Relaxed structures: CsVN2

A uniaxial stress strained CsVN2 along [110]. Positive strain is tensile. Indices refer to the conventional cell of the ordered crystal (Fd-3m). The atoms and the rest of the lattice relaxed, so that the only stress is the imposed one.

CsVN2 (Fd-3m), relaxed in HSE06 (VASP):
{"group": "Fd-3m", "origin": 2, "cell": {"a": 8.28}, "sites": [["Cs", "8a", 0.125, 0.125, 0.125], ["N", "16d", 0, 0, 0.5], ["V", "8b", 0.125, 0.125, 0.625]]}

CsVN2 (Fd-3m), relaxed in vdW-DF3-opt1 (Quantum ESPRESSO):
{"group": "Fd-3m", "origin": 2, "cell": {"a": 8.296}, "sites": [["Cs", "8b", 0.125, 0.125, 0.625], ["N", "16c", 0, 0, 0], ["V", "8a", 0.125, 0.125, 0.125]]}

CsVN2 (Fd-3m), -1% uniaxial strain along [110], relaxed in HSE06 (VASP):
{"group": "Imma", "cell": {"a": 5.796, "b": 5.858, "c": 8.326}, "sites": [["Cs", "4e", 0, 0.25, 0.1247], ["N", "4b", 0, 0, 0.5], ["N", "4d", 0.25, 0.25, 0.75], ["V", "4e", 0, 0.25, 0.6243]]}

CsVN2 (Fd-3m), -1% uniaxial strain along [110], relaxed in PBEsol (VASP):
{"group": "Imma", "cell": {"a": 5.802, "b": 5.864, "c": 8.335}, "sites": [["Cs", "4e", 0, 0.25, 0.1246], ["N", "4b", 0, 0, 0.5], ["N", "4d", 0.25, 0.25, 0.75], ["V", "4e", 0, 0.25, 0.6243]]}

CsVN2 (Fd-3m), -1% uniaxial strain along [110], relaxed in r2SCAN (VASP):
{"group": "Imma", "cell": {"a": 5.831, "b": 5.894, "c": 8.376}, "sites": [["Cs", "4e", 0, 0.25, 0.1246], ["N", "4b", 0, 0, 0.5], ["N", "4d", 0.25, 0.25, 0.75], ["V", "4e", 0, 0.25, 0.6243]]}

CsVN2 (Fd-3m), -0.5% uniaxial strain along [110], relaxed in HSE06 (VASP):
{"group": "Imma", "cell": {"a": 5.825, "b": 5.856, "c": 8.303}, "sites": [["Cs", "4e", 0, 0.25, 0.1248], ["N", "4b", 0, 0, 0.5], ["N", "4d", 0.25, 0.25, 0.75], ["V", "4e", 0, 0.25, 0.6247]]}

CsVN2 (Fd-3m), -0.5% uniaxial strain along [110], relaxed in PBEsol (VASP):
{"group": "Imma", "cell": {"a": 5.831, "b": 5.862, "c": 8.311}, "sites": [["Cs", "4e", 0, 0.25, 0.1248], ["N", "4b", 0, 0, 0.5], ["N", "4d", 0.25, 0.25, 0.75], ["V", "4e", 0, 0.25, 0.6246]]}

CsVN2 (Fd-3m), -0.5% uniaxial strain along [110], relaxed in r2SCAN (VASP):
{"group": "Imma", "cell": {"a": 5.86, "b": 5.892, "c": 8.352}, "sites": [["Cs", "4e", 0, 0.25, 0.1248], ["N", "4b", 0, 0, 0.5], ["N", "4d", 0.25, 0.25, 0.75], ["V", "4e", 0, 0.25, 0.6246]]}

CsVN2 (Fd-3m), +0.5% uniaxial strain along [110], relaxed in HSE06 (VASP):
{"group": "Imma", "cell": {"a": 5.852, "b": 5.884, "c": 8.258}, "sites": [["Cs", "4e", 0, 0.25, 0.1248], ["N", "4b", 0, 0, 0.5], ["N", "4d", 0.25, 0.25, 0.75], ["V", "4e", 0, 0.25, 0.6247]]}

CsVN2 (Fd-3m), +0.5% uniaxial strain along [110], relaxed in PBEsol (VASP):
{"group": "Imma", "cell": {"a": 5.858, "b": 5.89, "c": 8.264}, "sites": [["Cs", "4e", 0, 0.25, 0.1248], ["N", "4b", 0, 0, 0.5], ["N", "4d", 0.25, 0.25, 0.75], ["V", "4e", 0, 0.25, 0.6246]]}

CsVN2 (Fd-3m), +0.5% uniaxial strain along [110], relaxed in r2SCAN (VASP):
{"group": "Imma", "cell": {"a": 5.888, "b": 5.919, "c": 8.308}, "sites": [["Cs", "4e", 0, 0.25, 0.1248], ["N", "4b", 0, 0, 0.5], ["N", "4d", 0.25, 0.25, 0.75], ["V", "4e", 0, 0.25, 0.6246]]}

CsVN2 (Fd-3m), +1% uniaxial strain along [110], relaxed in HSE06 (VASP):
{"group": "Imma", "cell": {"a": 5.85, "b": 5.913, "c": 8.237}, "sites": [["Cs", "4e", 0, 0.25, 0.1246], ["N", "4b", 0, 0, 0.5], ["N", "4d", 0.25, 0.25, 0.75], ["V", "4e", 0, 0.25, 0.6243]]}

CsVN2 (Fd-3m), +1% uniaxial strain along [110], relaxed in PBEsol (VASP):
{"group": "Imma", "cell": {"a": 5.857, "b": 5.919, "c": 8.241}, "sites": [["Cs", "4e", 0, 0.25, 0.1246], ["N", "4b", 0, 0, 0.5], ["N", "4d", 0.25, 0.25, 0.75], ["V", "4e", 0, 0.25, 0.6243]]}

CsVN2 (Fd-3m), +1% uniaxial strain along [110], relaxed in r2SCAN (VASP):
{"group": "Imma", "cell": {"a": 5.886, "b": 5.949, "c": 8.285}, "sites": [["Cs", "4e", 0, 0.25, 0.1246], ["N", "4b", 0, 0, 0.5], ["N", "4d", 0.25, 0.25, 0.75], ["V", "4e", 0, 0.25, 0.6243]]}

CsVN2 (Fd-3m), +1% uniaxial strain along [110], relaxed in vdW-DF3-opt1 (Quantum ESPRESSO):
{"group": "Imma", "cell": {"a": 5.863, "b": 5.925, "c": 8.25}, "sites": [["Cs", "4e", 0, 0.25, 0.1246], ["N", "4b", 0, 0, 0.5], ["N", "4d", 0.25, 0.25, 0.75], ["V", "4e", 0, 0.25, 0.6243]]}

CsVN2 (Fd-3m), +1% uniaxial strain along [110], other dimensions held, relaxed in HSE06 (VASP):
{"group": "Imma", "cell": {"a": 5.855, "b": 5.913, "c": 8.28}, "sites": [["Cs", "4e", 0, 0.25, 0.1247], ["N", "4b", 0, 0, 0.5], ["N", "4d", 0.25, 0.25, 0.75], ["V", "4e", 0, 0.25, 0.6244]]}

CsVN2 (Fd-3m), +1% uniaxial strain along [110], other dimensions held, relaxed in PBEsol (VASP):
{"group": "Imma", "cell": {"a": 5.86, "b": 5.919, "c": 8.288}, "sites": [["Cs", "4e", 0, 0.25, 0.1246], ["N", "4b", 0, 0, 0.5], ["N", "4d", 0.25, 0.25, 0.75], ["V", "4e", 0, 0.25, 0.6243]]}

CsVN2 (Fd-3m), +1% uniaxial strain along [110], other dimensions held, relaxed in r2SCAN (VASP):
{"group": "Imma", "cell": {"a": 5.89, "b": 5.949, "c": 8.329}, "sites": [["Cs", "4e", 0, 0.25, 0.1246], ["N", "4b", 0, 0, 0.5], ["N", "4d", 0.25, 0.25, 0.75], ["V", "4e", 0, 0.25, 0.6243]]}
